Relaxed structures from a DFT study of these cases:
- tetrakis(dimethylamido)titanium adsorbed on a full inhibitor layer of bis(dimethylamino)dimethylsilane (bound by SiMe2(NMe2)2 + H* → SiC4H12N* + C2H7N; 2.0 per nm²) on amorphous TiO2 with 4.1 OH per nm²
- the reaction O-H* + Ti(NMe2)4 → O-Ti(NMe2)3* + HNMe2 (Ti(NMe2)4 = tetrakis(dimethylamido)titanium) at a full inhibitor layer of bis(dimethylamino)dimethylsilane (bound by SiMe2(NMe2)2 + H* → SiC4H12N* + C2H7N; 2.0 per nm²) on amorphous TiO2 with 4.1 OH per nm²
- the reaction O-[C4H12NSi]* + Ti(NMe2)4 → O-Ti(NMe2)3* + [C4H12NSi]NMe2* (Ti(NMe2)4 = tetrakis(dimethylamido)titanium) at a full inhibitor layer of bis(dimethylamino)dimethylsilane (bound by SiMe2(NMe2)2 + H* → SiC4H12N* + C2H7N; 2.0 per nm²) on amorphous TiO2 with 4.1 OH per nm²
- tetrakis(dimethylamido)titanium adsorbed on a full inhibitor layer of bis(dimethylamino)dimethylsilane (bound by SiMe2(NMe2)2 + H* → SiC4H12N* + C2H7N; 2.0 per nm²), less one molecule per cell, on amorphous TiO2 with 4.1 OH per nm²
- the reaction O-H* + Ti(NMe2)4 → O-Ti(NMe2)3* + HNMe2 (Ti(NMe2)4 = tetrakis(dimethylamido)titanium) at a full inhibitor layer of bis(dimethylamino)dimethylsilane (bound by SiMe2(NMe2)2 + H* → SiC4H12N* + C2H7N; 2.0 per nm²), less one molecule per cell, on amorphous TiO2 with 4.1 OH per nm²
- the reaction O-[C4H12NSi]* + Ti(NMe2)4 → O-Ti(NMe2)3* + [C4H12NSi]NMe2* (Ti(NMe2)4 = tetrakis(dimethylamido)titanium) at a full inhibitor layer of bis(dimethylamino)dimethylsilane (bound by SiMe2(NMe2)2 + H* → SiC4H12N* + C2H7N; 2.0 per nm²), less one molecule per cell, on amorphous TiO2 with 4.1 OH per nm²

They can include metastable forms and reference structures, such as a clean host or a free molecule. Learned potentials proposed many of the starting structures, and made any amorphous part.

A slab (C16H52N6O75Si2Ti37), relaxed in r2SCAN+rVV10 with the first 47 atoms held:
188
Lattice="13 0 0 -6.5 11.2583 0 0 0 30" pbc="T T F"
O 7.145 3.862 6
O -3.152 5.491 6.403
O 4.19 3.112 6.476
O 3.922 0.177 6.751
Ti 8.773 4.061 6.781
O -2.293 8.465 6.923
O 9.6 2.466 7.042
Ti 5.65 3.967 7.07
Ti -2.344 6.75 7.475
Ti 3.905 1.723 7.724
O 5.365 5.664 7.66
Ti -2.189 10.043 7.885
O -0.652 6.258 7.987
Ti 9.406 1.253 8.396
O 8.118 4.448 8.43
O 4.618 8.38 8.356
O 4.009 11.092 8.418
O 5.609 2.754 8.466
O 7.615 0.843 8.588
O 2.293 1.978 8.579
O -0.467 9.516 8.633
O -3.709 9.711 8.83
Ti 5.281 6.845 9.042
O 4.681 0.531 9.054
O -3.212 6.684 9.059
O 7.301 7.459 9.077
O 1.489 4.777 9.332
O 6.505 10.214 9.357
Ti 4.756 9.804 9.48
Ti 6.247 1.338 9.596
Ti 8.244 5.801 9.605
Ti 0.101 5.889 9.558
Ti -5.105 9.102 9.731
O 9.809 2.031 9.945
O 3.756 6.204 9.909
Ti 1.299 1.832 10.098
Ti 0.307 9.35 10.187
O 2.165 9.78 10.227
O -0.526 1.768 10.281
O 6.402 5.481 10.282
O 0.693 7.411 10.531
Ti 2.87 4.807 10.566
O -1.097 5.112 10.661
O 4.293 3.589 10.766
O 5.373 8.192 10.752
O -0.17 11.157 10.923
O 1.778 0.325 10.963
O 6.793 2.559 11.097
Ti 10.98 1.434 11.205
O 8.903 5.04 11.158
O 1.798 3.088 11.336
O -1.341 8.963 11.298
O 4.398 10.741 11.259
Ti 5.818 4.23 11.423
O -4.409 8.739 11.416
Ti -2.449 4.948 11.832
Ti 2.677 10.15 11.948
O 1.934 5.509 12.109
O 8.79 0.733 12.177
O 10.664 3.055 12.181
O 4.664 5.58 12.327
Ti 1.501 7.307 12.305
O 3.119 8.123 12.331
Ti -2.839 8.586 12.269
Ti 5.055 7.496 12.356
O 0.954 9.343 12.433
O -2.432 6.777 12.482
Ti 2.197 0.104 12.713
Ti -0.702 10.396 12.687
O -2.663 10.586 12.702
Ti 7.481 1.858 12.751
O 6.799 6.962 12.937
O 11.884 1.205 13.141
Ti 1.822 3.429 13.205
O 6.274 3.868 13.308
O 6.31 0.722 13.524
O 5.49 8.972 13.455
O -5.569 10.353 13.539
O 2.163 1.674 13.556
O -2.168 4.788 13.785
Ti -1.529 3.01 13.933
O 0.473 6.893 13.882
Ti 7.326 8.342 13.934
Ti 5.508 10.815 13.933
O 0.215 3.629 13.985
H 0.185 5.969 13.953
O -3.766 8.226 13.988
O 3.552 10.482 13.951
Ti 4.712 4.98 14.144
O -1.052 9.23 14.101
O 8.327 2.599 14.233
O 3.172 4.053 14.261
Ti -2.946 6.48 14.364
O 4.308 6.729 14.558
O 8.518 5.636 14.902
Ti 7.431 4.22 14.962
H 7.156 0.412 15.147
H -3.205 10.202 15.051
O 1.477 8.884 15.288
Ti -0.285 8.215 15.417
H 3.046 0.646 15.525
O 10.679 2.563 15.496
O -1.779 6.983 15.547
Ti 2.787 10.049 15.544
O 5.844 4.856 15.604
O 6.792 8.006 15.621
O 6.004 11.14 15.636
O 7.921 0.361 15.752
C -3.314 10.889 15.894
H 2.06 5.632 16.047
Ti 5.08 7.518 16.049
Ti 9.051 1.911 16.122
H 1.516 2.249 16.148
H -0.167 4.776 16.335
O 4.057 8.965 16.328
H 4.894 1.928 16.375
H -2.367 10.844 16.439
H 11.04 0.28 16.473
O 10.076 0.288 16.629
O 7.929 3.4 16.559
H 2.515 7.183 16.767
H -3.785 8.47 16.786
N -4.406 10.486 16.76
Si 0.616 0.057 16.909
H -0.045 2.429 16.938
C 1.934 6.279 16.92
C 0.905 1.892 16.98
N 0.518 6.622 17.084
O -0.547 9.006 17.077
C -0.256 5.384 17.24
H 6.173 1.109 17.289
C 5.259 1.705 17.391
H 9.006 5.407 17.443
H -1.308 5.599 17.401
H 3.747 3.909 17.528
H 7.884 6.756 17.492
C -4.08 9.268 17.477
O 5.074 6.659 17.641
H 2.328 5.755 17.799
H 5.674 5.899 17.757
H 4.508 1.067 17.878
H 1.415 2.162 17.909
N 5.483 2.905 18.15
H 0.129 4.792 18.081
C 8.404 6.02 18.114
H -4.927 8.913 18.059
H 10.248 3.657 18.194
Si 0.112 7.975 18.173
H -3.23 9.442 18.151
N 8.921 2.006 18.287
H 2.41 8.985 18.318
H 5.882 9.651 18.295
H 11.045 2.093 18.429
C 6.239 10.676 18.422
C 4.262 3.603 18.451
Ti 7.263 3.333 18.59
H 11.866 0.029 18.655
H 7.861 0.245 18.724
C 10.159 2.686 18.691
H 9.614 0.074 18.846
H 9.08 6.569 18.783
N 7.475 5.218 18.89
C 8.779 0.754 19.03
H 3.57 2.959 19.017
H 4.456 4.499 19.042
H -2.071 7.178 18.995
C 1.653 8.597 19.002
H -6.094 10.704 19.287
C -1.133 7.484 19.455
H 2.121 7.776 19.554
H 6.444 6.884 19.675
H 1.407 9.379 19.723
H 10.18 2.849 19.774
C 6.96 5.978 20.016
H 8.715 0.957 20.103
H -0.771 6.665 20.081
H -1.345 8.335 20.107
H 5.416 1.638 20.327
N 7.095 2.88 20.474
H 6.257 5.376 20.591
H 7.776 6.293 20.683
C 6.167 1.938 21.057
H 8.729 4.066 21.055
H 6.678 1.029 21.417
C 8.057 3.309 21.464
H 8.671 2.473 21.84
H 5.654 2.372 21.929
H 7.556 3.746 22.342

A slab (C16H52N6O75Si2Ti37), relaxed in r2SCAN+rVV10 with the first 47 atoms held:
188
Lattice="13 0 0 -6.5 11.2583 0 0 0 30" pbc="T T F"
O 7.145 3.862 6
O -3.152 5.491 6.403
O 4.19 3.112 6.476
O 3.922 0.177 6.751
Ti 8.773 4.061 6.781
O -2.293 8.465 6.923
O 9.6 2.466 7.042
Ti 5.65 3.967 7.07
Ti -2.344 6.75 7.475
Ti 3.905 1.723 7.724
O 5.365 5.664 7.66
Ti -2.189 10.043 7.885
O -0.652 6.258 7.987
Ti 9.406 1.253 8.396
O 8.118 4.448 8.43
O 4.618 8.38 8.356
O 4.009 11.092 8.418
O 5.609 2.754 8.466
O 7.615 0.843 8.588
O 2.293 1.978 8.579
O -0.467 9.516 8.633
O -3.709 9.711 8.83
Ti 5.281 6.845 9.042
O 4.681 0.531 9.054
O -3.212 6.684 9.059
O 7.301 7.459 9.077
O 1.489 4.777 9.332
O 6.505 10.214 9.357
Ti 4.756 9.804 9.48
Ti 6.247 1.338 9.596
Ti 8.244 5.801 9.605
Ti 0.101 5.889 9.558
Ti -5.105 9.102 9.731
O 9.809 2.031 9.945
O 3.756 6.204 9.909
Ti 1.299 1.832 10.098
Ti 0.307 9.35 10.187
O 2.165 9.78 10.227
O -0.526 1.768 10.281
O 6.402 5.481 10.282
O 0.693 7.411 10.531
Ti 2.87 4.807 10.566
O -1.097 5.112 10.661
O 4.293 3.589 10.766
O 5.373 8.192 10.752
O -0.17 11.157 10.923
O 1.778 0.325 10.963
O 6.798 2.559 11.094
Ti 10.981 1.43 11.202
O 8.896 5.034 11.157
O 1.799 3.09 11.333
O -1.359 8.974 11.286
O 4.397 10.733 11.264
Ti 5.819 4.228 11.421
O -4.375 8.771 11.418
Ti -2.456 4.954 11.831
Ti 2.672 10.158 11.948
O 1.935 5.513 12.105
O 8.793 0.747 12.165
O 10.683 3.059 12.156
O 4.671 5.579 12.32
Ti 1.504 7.307 12.303
O 3.116 8.129 12.327
Ti -2.82 8.595 12.313
Ti 5.056 7.495 12.359
O 0.944 9.353 12.433
O -2.453 6.774 12.5
Ti 2.169 0.085 12.714
Ti -0.709 10.419 12.662
O -2.667 10.625 12.718
Ti 7.5 1.882 12.752
O 6.798 6.974 12.963
O 11.877 1.201 13.138
Ti 1.8 3.419 13.2
O 6.27 3.86 13.309
O 6.324 0.731 13.515
O 2.097 1.662 13.549
O 5.456 8.959 13.489
O -5.596 10.339 13.556
O -2.24 4.76 13.788
Ti -1.537 3.003 13.914
O 0.489 6.883 13.887
O 3.52 10.498 13.947
Ti 5.474 10.805 13.937
O 0.189 3.656 13.973
H 0.213 5.956 13.963
O -3.801 8.212 14.025
Ti 7.299 8.343 13.995
O -1.135 9.16 14.009
Ti 4.69 4.964 14.136
O 8.367 2.648 14.208
O 3.157 4.027 14.247
Ti -2.995 6.457 14.38
O 4.262 6.714 14.53
Ti 7.399 4.195 14.987
O 8.503 5.607 15.015
H 7.172 0.494 15.075
H -2.994 10.418 15.21
O 1.395 8.938 15.278
Ti -0.34 8.217 15.36
H 2.769 0.75 15.522
O 10.71 2.495 15.485
O -1.782 6.926 15.526
Ti 2.729 10.072 15.532
O 5.795 4.826 15.603
O 7.923 0.416 15.695
O 6.729 7.966 15.666
O 5.925 11.077 15.655
Ti 4.989 7.511 16.03
C -3.398 11.08 15.983
Ti 9.08 1.937 16.132
H 2.216 5.952 16.177
H 0.069 4.815 16.348
O 3.984 8.972 16.309
H 1.287 2.183 16.443
O 7.815 3.3 16.563
H 3.928 0.054 16.662
O 9.943 0.248 16.748
H 10.912 0.22 16.691
H -3.575 8.52 16.707
N -4.475 10.429 16.705
H 4.243 2.502 16.998
O -0.724 9.037 16.978
Si -5.999 11.146 16.956
H 5.87 0.445 17.132
C 1.95 6.502 17.085
N 0.504 6.725 17.124
H 2.479 7.447 17.087
C 0.678 1.723 17.227
H -0.298 2.212 17.194
C -0.163 5.426 17.227
H -1.238 5.549 17.277
C -3.992 9.254 17.405
H 9.829 4.378 17.479
H 8.267 5.905 17.455
O 4.866 6.571 17.566
H 5.444 5.791 17.688
H 2.289 5.918 17.949
H -1.782 3.441 18.035
H -4.786 8.778 17.969
C 4.483 2.621 18.064
H 0.187 4.88 18.114
Si -0.108 8.055 18.137
H -3.184 9.533 18.095
C 6.045 0.768 18.162
H 1.149 1.942 18.189
N 9.368 2.437 18.214
C 10.168 3.672 18.237
H 6.16 9.182 18.219
H 4.367 3.677 18.314
H 7.209 7.038 18.279
H 7.083 0.5 18.402
N 5.824 2.179 18.354
C 7.81 6.133 18.418
H 2.014 9.342 18.416
C 6.174 10.263 18.374
H 5.135 10.563 18.512
H 3.743 2.039 18.635
Ti 7.386 3.168 18.679
H -2.289 7.071 18.717
H 5.395 0.162 18.814
H 11.007 1.27 18.867
N 6.972 5.048 18.889
H 8.602 6.38 19.144
C 1.279 8.87 19.073
H 9.418 0.56 19.185
C 9.975 1.495 19.154
H 10.128 4.166 19.218
C -1.437 7.451 19.284
H 6.714 10.46 19.304
H 1.816 8.146 19.691
H 0.878 9.642 19.736
H 5.578 6.309 19.837
H -1.076 6.655 19.939
H -1.797 8.268 19.916
C 6.23 5.461 20.076
H 9.994 1.923 20.159
H 5.614 4.643 20.449
N 7.606 2.784 20.573
H 6.336 1.121 20.708
H 8.848 4.452 20.906
H 6.905 5.777 20.884
C 7.055 1.673 21.311
C 8.462 3.573 21.429
H 7.839 0.971 21.644
H 9.325 3.002 21.811
H 6.539 2.02 22.22
H 7.912 3.931 22.313

A slab (C8H28N2O75Si2Ti36), relaxed in r2SCAN+rVV10 with the first 47 atoms held:
151
Lattice="13 0 0 -6.5 11.2583 0 0 0 27.5" pbc="T T F"
O 7.145 3.862 6
O -3.152 5.491 6.403
O 4.19 3.112 6.476
O 3.922 0.177 6.751
Ti 8.773 4.061 6.781
O -2.293 8.465 6.923
O 9.6 2.466 7.042
Ti 5.65 3.967 7.069
Ti -2.344 6.75 7.476
Ti 3.905 1.723 7.724
O 5.365 5.664 7.66
Ti -2.189 10.043 7.885
O -0.652 6.258 7.987
Ti 9.406 1.253 8.396
O 8.118 4.448 8.43
O 4.618 8.38 8.356
O 4.009 11.092 8.418
O 5.609 2.754 8.466
O 7.615 0.843 8.588
O 2.293 1.978 8.579
O -0.467 9.516 8.633
O -3.709 9.711 8.83
Ti 5.281 6.845 9.042
O 4.681 0.531 9.054
O -3.212 6.684 9.059
O 7.301 7.459 9.077
O 1.489 4.777 9.332
O 6.505 10.214 9.357
Ti 4.756 9.804 9.48
Ti 6.247 1.338 9.596
Ti 8.244 5.801 9.605
Ti 0.101 5.889 9.558
Ti -5.105 9.102 9.731
O 9.809 2.031 9.945
O 3.756 6.204 9.909
Ti 1.299 1.832 10.098
Ti 0.307 9.35 10.187
O 2.165 9.78 10.227
O -0.526 1.768 10.281
O 6.402 5.481 10.282
O 0.693 7.411 10.531
Ti 2.87 4.807 10.566
O -1.097 5.112 10.661
O 4.293 3.589 10.766
O 5.373 8.192 10.752
O -0.17 11.157 10.923
O 1.778 0.325 10.963
O 6.781 2.578 11.072
Ti 10.989 1.42 11.197
O 8.896 5.029 11.153
O 1.805 3.088 11.331
O -1.362 8.973 11.316
O 4.391 10.725 11.267
Ti 5.805 4.262 11.445
O -4.414 8.734 11.417
Ti -2.458 4.942 11.828
Ti 2.674 10.127 11.951
O 10.692 3.049 12.149
O 1.955 5.509 12.109
O 8.772 0.71 12.157
Ti 1.505 7.305 12.309
Ti -2.869 8.572 12.299
O 4.687 5.597 12.369
Ti 5.081 7.515 12.37
O 3.127 8.123 12.363
O 0.948 9.333 12.427
O -2.46 6.764 12.5
Ti 2.169 0.105 12.727
Ti 7.443 1.822 12.666
Ti -0.738 10.371 12.68
O -2.7 10.566 12.75
O 6.813 7.006 12.966
O 11.928 1.2 13.101
Ti 1.857 3.438 13.195
O 6.316 3.897 13.324
O 6.243 0.746 13.464
O 5.458 8.981 13.502
O 2.156 1.68 13.564
O -5.584 10.361 13.573
O -2.225 4.753 13.783
Ti -1.467 3.003 13.879
H 0.22 5.944 13.95
O 0.488 6.876 13.876
O 0.249 3.693 13.95
O -3.78 8.213 14.022
Ti 7.313 8.38 14.001
O 3.524 10.53 14.023
Ti 5.463 10.832 13.969
O 8.365 2.594 14.121
O -1.041 9.224 14.101
O 3.219 4.054 14.243
Ti 4.764 4.955 14.194
Ti -2.987 6.442 14.381
O 4.374 6.693 14.664
H 7.084 0.345 14.983
Ti 7.461 4.145 15.045
O 8.478 5.603 14.988
O 1.476 8.85 15.329
O 10.774 2.431 15.392
Ti -0.298 8.189 15.421
H -2.898 10.397 15.404
O -1.769 6.929 15.51
O 7.855 0.327 15.581
Ti 2.725 10.062 15.609
H 2.943 0.769 15.657
O 5.848 4.645 15.69
O 6.766 8.03 15.675
O 5.92 11.135 15.664
Ti 9.043 1.872 15.784
H 1.284 2.292 16.085
Ti 5.043 7.592 16.117
C -3.321 11.083 16.146
H 2.183 5.851 16.184
H 0.019 4.772 16.317
O 4.017 9.033 16.436
O 8.158 3.195 16.534
O 9.793 0.358 16.846
H -3.707 8.553 16.815
N -4.501 10.504 16.769
H 3.964 0.009 16.892
Si 0.522 0.081 16.932
H 10.753 0.324 16.95
C 0.811 1.914 16.993
O -0.679 8.987 17.029
H -0.145 2.431 17.102
C 1.933 6.41 17.091
N 0.486 6.652 17.139
H 2.473 7.35 17.077
C -0.2 5.355 17.216
H -1.276 5.479 17.287
H 5.435 5.7 17.482
C -4.179 9.282 17.484
O 5.048 6.579 17.615
H 1.449 2.181 17.839
H -5.069 8.82 17.906
H 2.272 5.83 17.957
H 0.158 4.782 18.08
Si -0.109 7.968 18.19
H -3.465 9.49 18.294
H 5.727 9.739 18.365
H 2.071 9.137 18.503
C 6.142 10.743 18.464
H 11.816 0.147 18.739
H -2.339 7.043 18.72
C 1.278 8.746 19.144
C -1.476 7.382 19.296
H -6.16 10.74 19.304
H 0.892 9.58 19.736
H 1.738 8.032 19.832
H -1.15 6.563 19.942
H -1.806 8.2 19.94

A slab (C16H52N6O75Si2Ti37), relaxed in r2SCAN+rVV10 with the first 47 atoms held:
188
Lattice="13 0 0 -6.5 11.2583 0 0 0 30" pbc="T T F"
O 7.145 3.862 6
O -3.152 5.491 6.403
O 4.19 3.112 6.476
O 3.922 0.177 6.751
Ti 8.773 4.061 6.781
O -2.293 8.465 6.923
O 9.6 2.466 7.042
Ti 5.65 3.967 7.07
Ti -2.344 6.75 7.475
Ti 3.905 1.723 7.724
O 5.365 5.664 7.66
Ti -2.189 10.043 7.885
O -0.652 6.258 7.987
Ti 9.406 1.253 8.396
O 8.118 4.448 8.43
O 4.618 8.38 8.356
O 4.009 11.092 8.418
O 5.609 2.754 8.466
O 7.615 0.843 8.588
O 2.293 1.978 8.579
O -0.467 9.516 8.633
O -3.709 9.711 8.83
Ti 5.281 6.845 9.042
O 4.681 0.531 9.054
O -3.212 6.684 9.059
O 7.301 7.459 9.077
O 1.489 4.777 9.332
O 6.505 10.214 9.357
Ti 4.756 9.804 9.48
Ti 6.247 1.338 9.596
Ti 8.244 5.801 9.605
Ti 0.101 5.889 9.558
Ti -5.105 9.102 9.731
O 9.809 2.031 9.945
O 3.756 6.204 9.909
Ti 1.299 1.832 10.098
Ti 0.307 9.35 10.187
O 2.165 9.78 10.227
O -0.526 1.768 10.281
O 6.402 5.481 10.282
O 0.693 7.411 10.531
Ti 2.87 4.807 10.566
O -1.097 5.112 10.661
O 4.293 3.589 10.766
O 5.373 8.192 10.752
O -0.17 11.157 10.923
O 1.778 0.325 10.963
O 6.793 2.595 11.053
Ti 10.991 1.419 11.199
O 8.899 5.043 11.156
O 1.802 3.085 11.339
O -1.358 8.973 11.339
O 4.392 10.724 11.274
Ti 5.807 4.264 11.441
O -4.429 8.7 11.411
Ti -2.451 4.939 11.83
Ti 2.663 10.137 11.961
O 1.954 5.511 12.114
O 8.76 0.711 12.165
O 10.68 3.048 12.152
Ti 1.508 7.307 12.313
Ti -2.888 8.554 12.288
O 4.681 5.585 12.369
Ti 5.076 7.502 12.366
O 3.127 8.121 12.365
O 0.949 9.341 12.436
O -2.437 6.763 12.504
Ti 2.167 0.097 12.727
Ti 7.44 1.855 12.658
Ti -0.751 10.383 12.675
O -2.713 10.527 12.764
O 6.812 6.977 12.967
O 11.949 1.205 13.078
Ti 1.874 3.426 13.208
O 6.338 3.905 13.32
O 6.168 0.813 13.387
O 5.462 8.949 13.51
O -5.576 10.329 13.542
O 2.171 1.667 13.575
O -2.163 4.765 13.775
Ti -1.444 2.992 13.869
O 0.507 6.929 13.904
Ti 5.45 10.818 13.934
O 0.282 3.674 13.983
H 0.22 6.005 13.989
O -3.774 8.186 14.018
Ti 7.313 8.355 13.99
O 3.539 10.523 14.024
O 8.353 2.605 14.12
Ti 4.788 4.945 14.195
O -0.969 9.333 14.187
O 3.253 4.029 14.252
Ti -2.943 6.431 14.392
H 7.116 0.345 14.691
O 4.375 6.672 14.661
O 8.54 5.529 15.013
Ti 7.487 4.1 15.057
O 7.833 0.292 15.349
O 10.765 2.443 15.358
H -3.201 10.273 15.36
O -1.735 6.95 15.513
Ti -0.261 8.257 15.469
O 1.5 8.847 15.484
H 2.771 0.689 15.649
O 5.914 11.107 15.608
O 5.886 4.625 15.693
O 6.797 7.99 15.675
Ti 2.766 10.106 15.663
Ti 9.072 1.751 15.776
Ti 5.058 7.581 16.102
C -3.499 10.997 16.128
H 1.252 2.267 16.25
H 2.14 5.809 16.293
O 4.055 9.016 16.439
H -0.101 4.834 16.503
O 8.138 3.074 16.644
H 4.13 2.653 16.744
O 9.641 0.369 16.821
H 5.881 0.675 16.828
H -2.626 11.137 16.773
N -4.625 10.511 16.906
Si 0.368 0.055 16.973
H -0.328 2.41 17.004
H -3.892 8.535 16.967
C 0.632 1.895 17.07
O -0.7 9.029 17.098
C 1.929 6.386 17.2
H 2.512 7.3 17.167
N 0.499 6.699 17.275
C -0.265 5.453 17.39
H 8.959 5.169 17.526
H -1.331 5.654 17.467
H 5.547 5.741 17.563
H 7.843 6.531 17.556
O 5.03 6.562 17.602
C -4.272 9.313 17.64
C 4.37 2.779 17.808
C 5.997 0.975 17.874
H 1.119 2.172 18.009
H 10.401 3.438 18.009
H 7.045 0.735 18.132
N 5.719 2.373 18.094
H 4.228 3.83 18.064
H 2.258 5.796 18.065
C 8.345 5.784 18.181
H -5.129 8.907 18.175
H 9.376 1.367 18.309
H 0.063 4.874 18.266
Si -0.02 8.088 18.254
H 4.879 11.084 18.341
H 3.647 2.174 18.378
H 2.172 9.314 18.393
H -3.473 9.53 18.365
H 5.797 9.599 18.449
C 5.892 10.686 18.425
H 5.365 0.32 18.493
Ti 7.308 3.08 18.767
N 7.392 4.982 18.936
H 9.007 6.324 18.872
C 10.411 2.963 18.99
N 9.277 2.022 19.101
H 11.364 2.439 19.113
H -2.189 7.239 19.078
C 1.423 8.921 19.083
H 6.345 11.012 19.365
H 6.329 6.697 19.528
C -1.275 7.614 19.539
H 1.043 9.754 19.681
H 10.328 3.736 19.756
H 1.938 8.236 19.762
C 6.77 5.797 19.967
H -1.54 8.496 20.131
H 10.316 0.545 20.207
H -0.893 6.852 20.223
C 9.428 1.176 20.3
H 5.075 1.636 20.333
H 8.549 0.545 20.418
H 5.979 5.244 20.469
N 6.816 2.772 20.617
H 7.512 6.117 20.714
C 5.696 2.021 21.137
H 9.531 1.8 21.183
H 8.441 3.89 21.355
C 7.572 3.336 21.715
H 6.028 1.171 21.755
H 5.066 2.65 21.786
H 6.955 4.033 22.3
H 7.918 2.562 22.415

A slab (C14H45N5O75Si2Ti37), relaxed in r2SCAN+rVV10 with the first 47 atoms held:
178
Lattice="13 0 0 -6.5 11.2583 0 0 0 30" pbc="T T F"
O 7.145 3.862 6
O -3.152 5.491 6.403
O 4.19 3.112 6.476
O 3.922 0.177 6.751
Ti 8.773 4.061 6.781
O -2.293 8.465 6.923
O 9.6 2.466 7.042
Ti 5.65 3.967 7.07
Ti -2.344 6.75 7.475
Ti 3.905 1.723 7.724
O 5.365 5.664 7.66
Ti -2.189 10.043 7.885
O -0.652 6.258 7.987
Ti 9.406 1.253 8.396
O 8.118 4.448 8.43
O 4.618 8.38 8.356
O 4.009 11.092 8.418
O 5.609 2.754 8.466
O 7.615 0.843 8.588
O 2.293 1.978 8.579
O -0.467 9.516 8.633
O -3.709 9.711 8.83
Ti 5.281 6.845 9.042
O 4.681 0.531 9.054
O -3.212 6.684 9.059
O 7.301 7.459 9.077
O 1.489 4.777 9.332
O 6.505 10.214 9.357
Ti 4.756 9.804 9.48
Ti 6.247 1.338 9.596
Ti 8.244 5.801 9.605
Ti 0.101 5.889 9.558
Ti -5.105 9.102 9.731
O 9.809 2.031 9.945
O 3.756 6.204 9.909
Ti 1.299 1.832 10.098
Ti 0.307 9.35 10.187
O 2.165 9.78 10.227
O -0.526 1.768 10.281
O 6.402 5.481 10.282
O 0.693 7.411 10.531
Ti 2.87 4.807 10.566
O -1.097 5.112 10.661
O 4.293 3.589 10.766
O 5.373 8.192 10.752
O -0.17 11.157 10.923
O 1.778 0.325 10.963
O 6.792 2.593 11.056
Ti 10.99 1.415 11.198
O 8.898 5.045 11.159
O 1.804 3.088 11.333
O -1.355 8.976 11.341
O 4.398 10.716 11.274
Ti 5.806 4.263 11.435
O -4.422 8.707 11.409
Ti -2.452 4.944 11.831
Ti 2.669 10.129 11.96
O 10.685 3.051 12.142
O 1.954 5.509 12.113
O 8.781 0.707 12.153
Ti 1.507 7.306 12.312
Ti -2.884 8.561 12.292
O 4.684 5.582 12.393
Ti 5.081 7.5 12.364
O 3.131 8.111 12.371
O 0.954 9.338 12.437
O -2.434 6.767 12.507
Ti 2.159 0.089 12.727
Ti 7.467 1.849 12.656
Ti -0.746 10.384 12.683
O -2.711 10.537 12.763
O 6.813 6.977 12.978
O 11.932 1.201 13.084
Ti 1.864 3.43 13.201
O 6.375 3.927 13.296
O 6.205 0.804 13.4
O 5.452 8.938 13.519
O -5.591 10.324 13.546
O 2.149 1.667 13.557
O -2.198 4.757 13.779
Ti -1.458 2.991 13.865
O 0.504 6.923 13.898
Ti 5.44 10.812 13.942
O 0.264 3.682 13.965
H 0.224 5.996 13.987
O -3.783 8.195 14.016
Ti 7.301 8.352 14.011
O 3.529 10.517 14.031
O 8.373 2.581 14.127
Ti 4.778 4.937 14.223
O -0.975 9.325 14.18
O 3.24 4.022 14.252
Ti -2.952 6.442 14.39
H 7.142 0.372 14.731
O 4.388 6.628 14.75
Ti 7.489 4.119 14.949
O 8.519 5.567 15.023
H -3.341 10.296 15.321
O 7.842 0.304 15.407
O 10.767 2.429 15.362
O -1.746 6.954 15.508
Ti -0.255 8.247 15.465
O 1.499 8.849 15.476
H 2.653 0.72 15.62
O 5.886 11.101 15.619
O 5.896 4.525 15.689
O 6.797 7.991 15.703
Ti 2.778 10.091 15.679
Ti 9.113 1.722 15.839
C -3.597 11.031 16.096
Ti 5.081 7.56 16.189
H 1.057 2.321 16.276
H 2.185 5.831 16.251
H 0.002 4.777 16.361
O 4.049 8.997 16.451
O 8.121 3.139 16.604
H -2.692 11.173 16.691
O 9.681 0.36 16.833
H 5.583 0.736 16.838
N -4.677 10.565 16.943
Si 0.295 0.068 17.015
C 0.512 1.912 17.13
H -4.014 8.56 17.062
O -0.695 8.99 17.101
H -0.463 2.401 17.155
H 3.921 2.621 17.164
C 1.934 6.38 17.164
N 0.491 6.643 17.205
H 2.489 7.312 17.166
C -0.22 5.36 17.259
H -1.296 5.507 17.306
H 8.462 5.994 17.661
O 5.066 6.618 17.716
C -4.281 9.405 17.71
H 6.952 0.639 17.936
C 5.89 0.904 17.874
H 5.702 5.893 17.945
H 1.063 2.176 18.037
H 2.257 5.78 18.024
H 0.106 4.771 18.126
C 4.291 2.714 18.194
Si -0.098 7.966 18.237
N 5.666 2.278 18.289
Ti 7.266 3.229 18.322
H -3.397 9.638 18.321
H -5.084 9.089 18.371
H 4.841 11.095 18.444
H 5.343 0.199 18.513
H 4.201 3.762 18.486
H 5.731 9.585 18.466
C 5.846 10.67 18.468
H 2.065 9.17 18.555
C 8.008 6.1 18.651
H 7.525 7.082 18.681
H 3.642 2.107 18.84
H 9.858 3.928 18.835
H -2.325 7.083 18.752
H 10.59 2.319 18.944
N 7.03 5.053 18.881
C 1.292 8.74 19.196
N 8.541 2.394 19.44
C 9.861 2.997 19.413
H 8.797 6.09 19.416
C -1.465 7.386 19.351
H 6.339 10.962 19.4
H 9.144 0.388 19.639
H 1.779 8.01 19.848
H 0.899 9.54 19.828
H -1.164 6.543 19.978
H -1.789 8.198 20.007
C 8.522 1.136 20.149
H 7.504 0.753 20.217
C 6.439 5.134 20.212
H 5.808 6.027 20.297
H 10.218 3.235 20.424
H 5.803 4.264 20.405
H 7.209 5.173 20.995
H 8.908 1.256 21.171
